Relaxed structures: β-In0.25Ga1.75O3/β-Ga2O3 on β-AlIn0.25Ga0.75O3(−201)

Each layer is strained to the substrate's lattice, and an alloy is one ordered cell. In a superlattice, the layers' middles were held while the interfaces relaxed.

A superlattice of the two layers (Ga45In3O72), relaxed in r2SCAN:
120
Lattice="14.7206 0 0 0 3.021 0 5.802 0 28.5443" pbc="T T T"
O 3.294 0 0.985
O 13.037 0 1.012
O 5.706 1.51 1.003
O 10.637 1.51 0.994
O 8.206 0 1.214
O 0.844 1.51 1.233
Ga 14.695 0 1.803
Ga 7.351 1.51 1.808
Ga 3.421 0 2.849
Ga 10.783 1.51 2.856
O 9.921 0 3.451
O 2.568 1.51 3.454
O 5.076 0 3.655
O 14.838 0 3.675
O 7.481 1.51 3.675
O 12.434 1.51 3.661
Ga 8.45 0 4.715
Ga 13.098 0 4.676
Ga 1.09 1.51 4.715
Ga 5.733 1.51 4.674
O 1.744 0 5.738
O 6.706 0 5.721
O 9.104 1.51 5.738
O 14.066 1.51 5.721
O 11.622 0 5.942
O 4.262 1.51 5.942
Ga 3.399 0 6.525
Ga 10.759 1.51 6.525
Ga 6.846 0 7.582
Ga 14.206 1.51 7.582
O 13.343 0 8.165
O 5.983 1.51 8.165
O 3.539 0 8.386
O 8.501 0 8.368
O 10.899 1.51 8.386
O 15.861 1.51 8.368
Ga 11.853 0 9.401
Ga 16.515 0 9.392
Ga 4.508 1.51 9.396
Ga 9.155 1.51 9.392
O 10.113 0 10.422
O 2.773 1.51 10.389
O 12.497 1.51 10.429
O 5.147 0 10.456
O 7.668 1.51 10.638
O 15.042 0 10.658
Ga 6.812 0 11.237
Ga 14.149 1.51 11.196
Ga 3.046 1.51 12.221
Ga 10.239 0 12.281
O 16.922 0 12.806
O 9.387 1.51 12.868
O 14.185 1.51 13.049
O 6.996 0 13.092
O 11.849 0 13.129
O 4.651 1.51 13.081
Ga 5.265 0 14.123
In 15.292 0 14.129
Ga 7.943 1.51 14.124
Ga 12.468 1.51 14.162
O 6.217 1.51 15.127
O 8.548 0 15.197
O 13.397 0 15.218
O 3.794 0 15.393
O 11.014 1.51 15.418
O 15.964 1.51 15.382
Ga 10.185 0 16.031
Ga 17.663 1.51 16
Ga 6.478 1.51 16.967
Ga 13.642 0 17.068
O 5.629 0 17.555
O 12.795 1.51 17.661
O 8.075 1.51 17.847
O 17.645 1.51 17.845
O 10.405 0 17.88
O 15.252 0 17.932
In 4.02 0 18.922
Ga 8.678 0 18.906
Ga 11.355 1.51 18.906
Ga 15.888 1.51 18.945
O 9.627 1.51 19.911
O 11.962 0 19.987
O 16.828 0 20
O 7.215 0 20.174
O 4.683 1.51 20.178
O 14.441 1.51 20.22
Ga 13.605 0 20.822
Ga 6.379 1.51 20.802
Ga 9.895 1.51 21.752
Ga 17.058 0 21.853
O 9.044 0 22.348
O 16.22 1.51 22.464
O 13.824 0 22.683
O 18.668 0 22.736
O 6.351 1.51 22.65
O 11.485 1.51 22.655
In 7.456 0 23.749
Ga 12.101 0 23.704
Ga 14.779 1.51 23.736
Ga 19.307 1.51 23.744
O 5.54 0 24.812
O 15.399 0 24.784
O 13.041 1.51 24.759
O 10.639 0 24.975
O 8.134 1.51 25.001
O 17.874 1.51 25.038
Ga 17.031 0 25.626
Ga 9.832 1.51 25.641
Ga 13.183 1.51 26.629
Ga 5.779 0 26.669
O 12.314 0 27.227
O 19.65 1.51 27.273
O 7.43 0 27.497
O 17.207 0 27.492
O 9.893 1.51 27.499
O 14.821 1.51 27.461
Ga 10.853 0 28.525
Ga 15.474 0 28.494
Ga 8.11 1.51 28.488
Ga 18.183 1.51 28.526
